Relaxed structures: Ia-3 Dy2O3(110) on Fm-3m ZrO2(110)

1 cell of Dy2O3(110) on 4 of ZrO2(110), with [1-11] along [1-1-1]; the film is strained by −3.9% and −3.9% in the plane and +3.7% along its normal. The learned potential PET-MAD placed the film on the substrate, for up to three pairs of terminations. DFT then relaxed up to 6 Å on each side of the interface, with the rest of the substrate held and the rest of the film rigid, and the same atoms of each slab alone.

The strained slab of Ia-3 Dy2O3(110) alone (40 Dy and 60 O atoms), relaxed in r2SCAN+rVV10:
100
Lattice="7.1852 5.0807 0 -7.1852 5.0807 0 0 0 32" pbc="T T F"
O -3.532 3.729 7.066
O -0.121 4.011 7.14
Dy 1.53 2.584 7.211
O 0.145 8.376 7.241
O -3.734 6.694 7.264
Dy -1.823 2.485 7.422
Dy -1.807 7.65 7.494
O 3.781 6.02 7.629
O 0.048 1.238 7.727
Dy 2.05 7.521 7.654
Dy -3.432 5.065 8.807
O 1.894 3.395 9.149
O 5.192 3.875 9.14
O -1.531 6.278 9.102
Dy -0.02 4.681 9.247
Dy 0.031 9.811 9.206
O -1.924 3.42 9.391
O -5.162 3.855 9.382
O 1.488 6.246 9.431
Dy 3.384 5.053 9.551
O 0.025 1.165 10.869
O -3.753 6.011 10.946
Dy -2 7.494 10.954
O 3.748 6.53 11.149
Dy 1.791 2.468 11.214
Dy 1.806 7.582 11.212
O -0.147 8.594 11.26
O 0.146 4.023 11.425
Dy -1.599 2.543 11.468
O 3.569 3.771 11.536
Dy -6.987 5.022 12.863
O -5.084 3.8 13.025
O 1.585 6.171 12.981
O -1.69 6.647 12.998
Dy 3.592 5.306 13.137
Dy -3.594 5.398 13.139
O 1.686 1.567 13.278
O -2.104 3.798 13.255
O 5.596 6.168 13.297
Dy -0.2 5.019 13.414
O 3.624 3.786 14.753
Dy 1.603 7.619 14.803
O -0.15 9.098 14.846
O 0.146 3.516 15.011
Dy -1.797 2.482 15.077
O 3.442 6.532 15.146
Dy -1.798 7.565 15.076
O -3.446 6.029 15.307
Dy 1.987 2.429 15.351
O -0.037 6.261 15.399
Dy 3.789 5.027 16.739
O -1.491 1.166 16.9
O -2.005 3.878 16.858
O 1.905 8.482 16.876
Dy -0.003 4.743 17.015
Dy -0.002 9.73 17.014
O 1.488 1.167 17.131
O 2.003 3.879 17.172
O -1.906 8.479 17.156
Dy -3.792 5.028 17.291
O 0.033 6.26 18.632
Dy -1.988 2.425 18.679
O 3.442 6.029 18.724
O -3.447 6.535 18.887
Dy 1.795 2.487 18.954
O -0.151 3.515 19.023
Dy 1.797 7.564 18.953
Dy -1.604 7.621 19.227
O 0.149 9.098 19.184
O -3.627 3.788 19.275
Dy 0.202 5.043 20.625
O -1.675 1.555 20.74
O -5.589 6.158 20.72
O 2.108 3.81 20.756
Dy -3.577 5.298 20.9
Dy 3.591 5.404 20.884
O 5.086 3.804 21.021
Dy 6.986 5.004 21.144
O -1.587 6.187 21.062
O 1.688 6.682 21.07
Dy 1.634 2.531 22.531
O -3.55 3.765 22.544
O -0.133 4.001 22.581
Dy -1.79 2.461 22.842
O 0.148 8.614 22.817
O -3.74 6.499 22.887
Dy -1.813 7.554 22.936
O -0.01 1.179 23.131
O 3.738 5.968 23.069
Dy 1.976 7.492 23.238
Dy -3.312 4.933 24.442
O -1.472 6.125 24.5
O 1.93 3.373 24.571
Dy 0.033 9.844 24.628
O 5.258 3.964 24.735
Dy -0.002 4.606 24.697
O -1.827 3.319 24.866
O -5.209 4.066 24.942
Dy 3.326 4.897 24.913
O 1.576 6.147 24.9

The interface (40 Dy, 148 O and 44 Zr atoms), relaxed in r2SCAN+rVV10:
232
Lattice="7.1852 5.0807 0 -7.1852 5.0807 0 0 0 51.2" pbc="T T F"
O -5.389 3.863 6.792
O -1.797 3.863 6.792
O 1.796 3.863 6.792
O 5.388 3.863 6.792
O -5.389 6.308 6.792
O -1.796 6.308 6.792
O 1.796 6.308 6.792
O 5.389 6.308 6.792
Zr -3.592 5.079 7.056
Zr 0.001 5.079 7.056
Zr 3.593 5.079 7.056
Zr 0.001 10.16 7.056
Zr -1.795 2.539 8.446
Zr 1.798 2.539 8.446
Zr -1.795 7.62 8.446
Zr 1.798 7.62 8.446
O 0.001 1.272 8.629
O -3.591 3.796 8.628
O 0.002 3.796 8.628
O 3.594 3.796 8.628
O -3.592 6.353 8.629
O 0.001 6.353 8.629
O 3.593 6.353 8.629
O 0.002 8.877 8.628
O -1.796 1.271 10.423
O 1.797 1.271 10.423
O -5.389 3.819 10.423
O -1.796 3.819 10.423
O 1.797 3.819 10.423
O 5.389 3.819 10.423
O -1.796 6.352 10.423
O 1.797 6.352 10.423
Zr 0 0 10.496
Zr -3.593 5.081 10.496
Zr 0 5.081 10.496
Zr 3.592 5.081 10.496
O 0 1.27 12.211
Zr -1.796 2.54 12.211
Zr 1.796 2.54 12.211
O -3.593 3.811 12.211
O 0 3.811 12.211
O 3.593 3.811 12.211
O -3.593 6.351 12.211
O 0 6.351 12.211
O 3.593 6.351 12.211
Zr -1.796 7.621 12.211
Zr 1.796 7.621 12.211
O 0 8.891 12.211
Zr 0 0 14.008
O -1.796 1.27 14.008
O 1.796 1.27 14.008
O -5.389 3.811 14.008
O -1.796 3.811 14.008
O 1.796 3.811 14.008
O 5.389 3.811 14.008
Zr -3.593 5.081 14.008
Zr 0 5.081 14.008
Zr 3.593 5.081 14.008
O -1.796 6.351 14.008
O 1.796 6.351 14.008
O 0 1.27 15.804
Zr -1.796 2.54 15.804
Zr 1.796 2.54 15.804
O -3.593 3.811 15.804
O 0 3.811 15.804
O 3.593 3.811 15.804
O -3.593 6.351 15.804
O 0 6.351 15.804
O 3.593 6.351 15.804
Zr -1.796 7.621 15.804
Zr 1.796 7.621 15.804
O 0 8.891 15.804
Zr 0 0 17.6
O -1.796 1.27 17.6
O 1.796 1.27 17.6
O -5.389 3.811 17.6
O -1.796 3.811 17.6
O 1.796 3.811 17.6
O 5.389 3.811 17.6
Zr -3.593 5.081 17.6
Zr 0 5.081 17.6
Zr 3.593 5.081 17.6
O -1.796 6.351 17.6
O 1.796 6.351 17.6
O 0 1.27 19.396
Zr -1.796 2.54 19.396
Zr 1.796 2.54 19.396
O -3.593 3.811 19.396
O 0 3.811 19.396
O 3.593 3.811 19.396
O -3.593 6.351 19.396
O 0 6.351 19.396
O 3.593 6.351 19.396
Zr -1.796 7.621 19.396
Zr 1.796 7.621 19.396
O 0 8.891 19.396
Zr -3.603 5.061 21.146
O -5.401 6.208 21.143
Zr 0 10.131 21.144
O -1.816 3.686 21.171
Zr -0.003 5.079 21.208
Zr 3.613 5.077 21.224
O -1.772 6.231 21.247
O 1.778 6.21 21.165
O 5.399 6.229 21.204
O 1.792 8.748 21.207
O -1.797 8.763 21.17
O 1.824 3.693 21.255
O -3.622 6.503 22.93
O 3.549 6.501 22.913
O 0.003 1.39 22.96
Zr -1.853 2.537 22.992
Zr 1.765 2.547 22.993
O -3.614 3.93 22.95
O -0.121 3.927 23.037
O 0.077 6.457 23.04
Zr -1.748 7.624 23.043
Zr 1.816 7.589 23.043
O -0.015 8.988 22.966
O 3.787 3.963 23.101
Zr -0.023 0.019 24.649
Zr -3.572 5.157 24.606
O 5.367 6.186 24.644
O 1.812 3.665 24.688
O -5.404 6.202 24.681
O -1.814 6.223 24.651
Zr 0.04 5.048 24.843
O 1.873 6.117 24.819
O -1.99 3.704 24.895
O 1.783 8.763 24.94
Zr 3.604 4.934 24.964
O -1.579 8.775 25.036
Dy -1.625 2.374 26.547
Dy 1.788 2.233 26.576
O 0.15 3.753 26.629
O -3.561 5.856 26.615
O -0.092 6.371 26.59
O -0.032 0.802 26.707
O 3.408 3.732 26.721
Dy 1.812 7.359 26.714
O 3.723 6.322 26.781
Dy -1.958 7.479 26.807
O 1.838 8.835 28.349
Dy -0.203 4.98 28.413
O -2.007 3.482 28.459
O 5.568 3.975 28.497
Dy 3.6 4.975 28.618
Dy -3.621 5.091 28.698
O 1.668 6.056 28.714
O 1.912 1.578 28.812
Dy -6.989 5.095 28.873
O -1.822 6.353 28.92
Dy 2.008 7.566 30.294
O 3.406 3.627 30.413
O 3.914 6.325 30.432
O 0.111 4.113 30.453
Dy -1.771 7.861 30.547
Dy -1.804 2.854 30.593
O -0.3 1.265 30.673
O -3.716 4.114 30.741
O 0.217 8.737 30.709
Dy 1.594 2.495 30.844
Dy 3.413 5.091 32.233
O -1.752 6.34 32.183
O 1.66 6.571 32.276
O -5.229 6.069 32.44
Dy 0.012 5.037 32.506
Dy 0.012 10.116 32.507
O 5.251 4.004 32.575
O -1.636 3.502 32.736
O 1.773 3.734 32.829
Dy -3.389 4.982 32.78
Dy -1.587 7.58 34.169
O -0.195 1.351 34.288
O 3.714 5.955 34.306
O 0.319 8.8 34.33
Dy 1.807 2.215 34.445
Dy 1.808 7.202 34.444
O -3.887 3.72 34.561
O -0.096 5.951 34.586
O -3.373 6.432 34.602
Dy -1.983 2.501 34.721
O 1.843 3.732 36.062
Dy 7.007 4.979 36.109
O -1.933 8.582 36.154
O -1.637 4.007 36.317
Dy -3.581 5.04 36.384
Dy 3.607 5.036 36.383
O -5.526 6.069 36.453
O 1.959 6.571 36.614
Dy 0.205 5.093 36.657
O 5.368 6.341 36.704
Dy 2.008 2.495 38.046
O -3.79 3.644 38.164
O -3.274 6.354 38.208
O 0.12 9.201 38.182
Dy -1.783 2.779 38.321
Dy -1.784 7.951 38.323
O -0.294 6.351 38.438
O 0.22 3.64 38.48
O 3.496 4.12 38.462
Dy 1.61 7.572 38.597
O -1.763 1.247 39.923
O 1.663 1.494 40.036
Dy -3.778 5.1 40.001
O 1.952 6.061 40.203
O -1.937 4.011 40.312
Dy 0.004 5.051 40.257
Dy 0.014 10.107 40.252
Dy 3.803 4.968 40.511
O -1.631 8.567 40.523
O 1.777 8.797 40.598
Dy -1.587 2.532 41.922
O 0.319 3.717 42.039
O -3.465 5.965 42.082
O -0.215 6.419 42.083
Dy 1.823 2.15 42.227
O -0.097 0.862 42.319
O 3.799 6.436 42.329
Dy 1.776 7.292 42.273
O 3.337 3.744 42.367
Dy -1.947 7.619 42.656
O -1.96 3.498 43.849
Dy -0.24 4.991 43.83
O 1.782 8.851 43.783
Dy 3.615 5.123 43.986
Dy -3.552 5.038 44.066
O 5.533 4.172 44.225
O 1.671 5.839 44.233
O 1.908 1.479 44.346
Dy -6.904 5.124 44.268
O -1.841 6.286 44.4

The strained slab of Ia-3 Dy2O3(110) alone (40 Dy and 60 O atoms), relaxed in r2SCAN+rVV10:
100
Lattice="7.1852 5.0807 0 -7.1852 5.0807 0 0 0 32" pbc="T T F"
Dy -1.524 2.394 7.103
O 0.248 3.625 7.124
O -3.545 5.867 7.145
O -0.172 6.601 7.08
Dy 1.81 2.069 7.327
O 3.736 6.519 7.29
Dy 1.774 7.316 7.391
O -0.151 0.868 7.458
O 3.271 3.592 7.522
Dy -2.068 7.481 7.586
Dy -0.165 4.972 8.773
O -1.926 3.446 8.943
O 1.813 8.813 8.877
O 5.551 3.96 9.125
Dy 3.636 5.037 9.066
Dy -3.587 5.008 9.171
O 1.665 6.102 9.184
O 1.95 1.468 9.427
Dy -7.011 5.079 9.486
O -1.834 6.319 9.464
O 3.394 3.667 10.937
O 0.13 4.153 10.934
Dy 2.014 7.557 10.863
O 3.914 6.358 10.989
Dy -1.778 2.876 11.122
Dy -1.803 7.858 11.109
O -0.298 1.282 11.245
O -3.708 4.104 11.262
O 0.21 8.71 11.285
Dy 1.606 2.52 11.382
O -1.75 6.34 12.723
Dy 3.415 5.092 12.773
O 1.662 6.571 12.816
Dy 0.014 5.038 13.046
O -5.227 6.069 12.98
Dy 0.014 10.116 13.047
O 5.254 4.004 13.115
O -1.634 3.502 13.276
Dy -3.387 4.983 13.32
O 1.775 3.734 13.368
Dy -1.585 7.58 14.709
O -0.193 1.351 14.827
O 3.716 5.955 14.846
O 0.321 8.8 14.869
Dy 1.809 2.216 14.985
Dy 1.81 7.202 14.984
O -3.885 3.72 15.101
O -0.094 5.952 15.125
O -3.371 6.432 15.142
Dy -1.981 2.501 15.261
O 1.845 3.733 16.601
Dy 7.009 4.979 16.649
O -1.931 8.582 16.693
O -1.635 4.008 16.857
Dy -3.579 5.041 16.924
Dy 3.609 5.036 16.923
O -5.524 6.069 16.992
Dy 0.207 5.093 17.197
O 5.37 6.341 17.244
O 1.961 6.571 17.154
Dy 2.01 2.495 18.586
O -3.788 3.644 18.704
O -3.272 6.354 18.748
O 0.122 9.201 18.721
Dy -1.781 2.779 18.86
Dy -1.782 7.951 18.863
O 0.222 3.641 19.02
O 3.498 4.12 19.001
O -0.292 6.352 18.977
Dy 1.612 7.573 19.137
O -1.761 1.248 20.463
Dy -3.776 5.1 20.54
O 1.665 1.495 20.576
O 1.954 6.061 20.743
Dy 0.006 5.052 20.797
Dy 0.017 10.107 20.791
O -1.935 4.011 20.852
Dy 3.806 4.968 21.05
O -1.629 8.567 21.062
O 1.779 8.797 21.137
Dy -1.585 2.532 22.462
O 0.321 3.718 22.578
O -3.463 5.966 22.622
O -0.212 6.419 22.622
Dy 1.825 2.15 22.767
Dy 1.778 7.293 22.812
O -0.095 0.862 22.858
O 3.339 3.745 22.906
O 3.801 6.436 22.869
Dy -1.945 7.62 23.196
O 1.784 8.851 24.323
O -1.958 3.498 24.388
Dy -0.238 4.991 24.369
Dy 3.617 5.124 24.525
Dy -3.55 5.038 24.606
O 5.535 4.172 24.765
Dy -6.902 5.124 24.808
O 1.673 5.84 24.772
O 1.91 1.479 24.886
O -1.839 6.287 24.94
